Relaxed surfaces of Ca2ZrO4 (Pbam)

Miller indices refer to the conventional cell with roughly a = 5.7 Å, b = 9.9 Å, c = 3.3 Å. A slab's termination, or an adsorbate's site, needn't be the most stable one. Unless it was free, the lattice is the bulk crystal's, which may come from another functional.

A (111) slab (12 Ca, 24 O and 6 Zr atoms), relaxed in r2SCAN:
42
Lattice="6.5948 0 0 1.64 10.2577 0 0 0 22.3226" pbc="T T F"
O 0.844 2.392 7.568
O 3.708 3.864 7.803
Ca 2.017 7.578 7.898
Ca 5.242 2.248 8.047
O 7.756 9.614 7.972
O 6.415 7.181 8.242
Zr 1.847 3.778 8.517
O 3.498 0.737 8.587
Ca 4.689 5.698 8.727
Zr 5.941 9.15 8.663
Ca 1.225 0.525 8.904
O 3.892 8.382 9.012
O 2.301 5.752 9.209
O 6.389 4.281 9.41
O 5.897 1.462 10.187
O 2.029 2.921 10.341
Ca 7.041 6.456 10.481
O 6.116 8.938 10.655
Ca 3.645 1.365 10.862
O 4.796 6.328 11.048
Zr 6.612 3.148 11.161
Zr 4.135 8.277 11.161
O 3.474 10.227 11.275
Ca 2.984 4.932 11.461
O 2.153 7.617 11.667
Ca 7.824 10.099 11.842
O 4.601 3.376 11.981
O 7.328 4.835 12.136
O 6.835 2.015 12.912
O 4.329 0.545 13.114
O 4.378 8.173 13.311
Ca 5.404 5.772 13.418
Ca 1.94 0.599 13.596
O 3.132 5.56 13.736
Zr 2.329 7.405 13.66
Zr 4.783 2.519 13.806
O 1.855 9.373 14.081
Ca 1.388 4.049 14.275
O 7.108 6.94 14.351
Ca 6.252 8.977 14.424
O 2.922 2.433 14.52
O 5.786 3.904 14.755

A (111) slab with F added as an adsorbate (12 Ca, 1 F, 24 O and 6 Zr atoms, net moment 1 μB), relaxed in r2SCAN with the first 23 atoms held:
43
Lattice="6.5948 0 0 1.64 10.2577 0 0 0 22.3226" pbc="T T F"
O 0.844 2.392 6.318
O 3.708 3.864 6.553
Ca 2.017 7.578 6.648
O 7.756 9.614 6.722
Ca 5.242 2.248 6.797
O 6.415 7.181 6.992
O 3.498 0.737 7.337
Zr 1.847 3.778 7.267
Zr 5.941 9.15 7.413
Ca 4.689 5.698 7.477
Ca 1.225 0.525 7.654
O 3.892 8.382 7.762
O 2.301 5.752 7.959
O 6.389 4.281 8.16
O 5.897 1.462 8.937
O 2.029 2.921 9.091
Ca 7.041 6.456 9.231
O 6.116 8.938 9.405
Ca 3.645 1.365 9.612
O 4.796 6.328 9.798
Zr 6.612 3.148 9.911
Zr 4.135 8.277 9.911
O 3.474 10.227 10.025
Ca 2.985 4.937 10.212
O 2.15 7.602 10.431
Ca 7.836 10.033 10.604
O 4.598 3.358 10.7
O 7.33 4.831 10.885
O 4.315 0.576 11.817
O 6.805 2.11 11.79
O 4.421 8.105 12.001
Ca 5.435 5.83 12.088
Zr 2.367 7.439 12.432
Zr 4.689 2.434 12.495
O 3.218 5.576 12.474
Ca 1.964 0.542 12.654
O 1.801 9.359 12.763
Ca 1.48 4.263 13.088
O 7.194 6.814 13.147
O 2.895 2.578 13.212
Ca 6.19 8.94 13.296
O 5.903 3.78 13.487
F 4.647 9.917 14.406

A (111) slab with F added as an adsorbate (12 Ca, 1 F, 24 O and 6 Zr atoms, net moment 1 μB), relaxed in r2SCAN with the first 23 atoms held:
43
Lattice="6.5948 0 0 1.64 10.2577 0 0 0 22.3226" pbc="T T F"
O 0.844 2.392 6.318
O 3.708 3.864 6.553
Ca 2.017 7.578 6.648
O 7.756 9.614 6.722
Ca 5.242 2.248 6.797
O 6.415 7.181 6.992
O 3.498 0.737 7.337
Zr 1.847 3.778 7.267
Zr 5.941 9.15 7.413
Ca 4.689 5.698 7.477
Ca 1.225 0.525 7.654
O 3.892 8.382 7.762
O 2.301 5.752 7.959
O 6.389 4.281 8.16
O 5.897 1.462 8.937
O 2.029 2.921 9.091
Ca 7.041 6.456 9.231
O 6.116 8.938 9.405
Ca 3.645 1.365 9.612
O 4.796 6.328 9.798
Zr 6.612 3.148 9.911
Zr 4.135 8.277 9.911
O 3.474 10.227 10.025
Ca 3.039 4.862 10.225
O 2.154 7.618 10.396
Ca 7.816 10.009 10.522
O 4.655 3.307 10.766
O 7.366 4.84 10.891
O 4.297 0.508 11.683
O 6.85 2.078 11.767
O 4.399 8.189 12.047
Ca 5.442 5.819 12.112
Ca 1.937 0.576 12.336
Zr 2.346 7.421 12.391
O 3.211 5.59 12.496
Zr 4.786 2.238 12.65
O 1.874 9.376 12.705
Ca 1.519 4.172 13.035
O 2.909 2.488 13.121
O 7.156 6.934 13.143
Ca 6.331 9.102 13.279
O 5.91 3.849 13.452
F 4.979 0.863 14.267

A (111) slab with F added as an adsorbate (12 Ca, 1 F, 24 O and 6 Zr atoms, net moment 1 μB), relaxed in r2SCAN with the first 23 atoms held:
43
Lattice="6.5948 0 0 1.64 10.2577 0 0 0 22.3226" pbc="T T F"
O 0.844 2.392 6.318
O 3.708 3.864 6.553
Ca 2.017 7.578 6.648
O 7.756 9.614 6.722
Ca 5.242 2.248 6.797
O 6.415 7.181 6.992
O 3.498 0.737 7.337
Zr 1.847 3.778 7.267
Zr 5.941 9.15 7.413
Ca 4.689 5.698 7.477
Ca 1.225 0.525 7.654
O 3.892 8.382 7.762
O 2.301 5.752 7.959
O 6.389 4.281 8.16
O 5.897 1.462 8.937
O 2.029 2.921 9.091
Ca 7.041 6.456 9.231
O 6.116 8.938 9.405
Ca 3.645 1.365 9.612
O 4.796 6.328 9.798
Zr 6.612 3.148 9.911
Zr 4.135 8.277 9.911
O 3.474 10.227 10.025
Ca 2.98 5.02 10.252
O 2.232 7.611 10.569
Ca 7.809 9.94 10.61
O 4.575 3.346 10.708
O 7.325 4.821 10.907
O 6.771 2.088 11.773
O 4.273 0.568 11.933
O 4.622 8.138 11.904
Ca 5.516 5.854 12.085
Ca 1.893 0.642 12.429
Zr 4.68 2.462 12.504
O 3.304 5.587 12.488
Zr 2.603 7.529 12.708
O 1.799 9.42 12.767
Ca 1.532 4.356 13.131
O 7.348 6.824 13.23
O 2.877 2.55 13.275
Ca 6.207 8.813 13.326
O 5.945 3.771 13.489
F 3.874 8.106 14.324

A (111) slab (12 Ca, 24 O and 6 Zr atoms), relaxed in HSE06+D4 with the first 23 atoms held:
42
Lattice="6.5948 0 0 1.64 10.2577 0 0 0 22.3226" pbc="T T F"
O 0.844 2.392 6.318
O 3.708 3.864 6.553
Ca 2.017 7.578 6.648
O 7.756 9.614 6.722
Ca 5.242 2.248 6.797
O 6.415 7.181 6.992
O 3.498 0.737 7.337
Zr 1.847 3.778 7.267
Zr 5.941 9.15 7.413
Ca 4.689 5.698 7.477
Ca 1.225 0.525 7.654
O 3.892 8.382 7.762
O 2.301 5.752 7.959
O 6.389 4.281 8.16
O 5.897 1.462 8.937
O 2.029 2.921 9.091
Ca 7.041 6.456 9.231
O 6.116 8.938 9.405
Ca 3.645 1.365 9.612
O 4.796 6.328 9.798
Zr 6.612 3.148 9.911
Zr 4.135 8.277 9.911
O 3.474 10.227 10.025
Ca 2.99 4.927 10.203
O 2.164 7.623 10.408
Ca 7.826 10.107 10.576
O 4.61 3.371 10.72
O 7.33 4.826 10.87
O 6.824 2.019 11.648
O 4.332 0.557 11.852
O 4.369 8.171 12.043
Ca 5.402 5.773 12.157
Ca 1.936 0.61 12.327
Zr 2.33 7.411 12.389
Zr 4.786 2.52 12.536
O 3.126 5.575 12.469
O 1.859 9.37 12.806
Ca 1.389 4.052 13.004
O 7.113 6.952 13.061
Ca 6.255 8.977 13.127
O 2.929 2.443 13.234
O 5.787 3.897 13.477
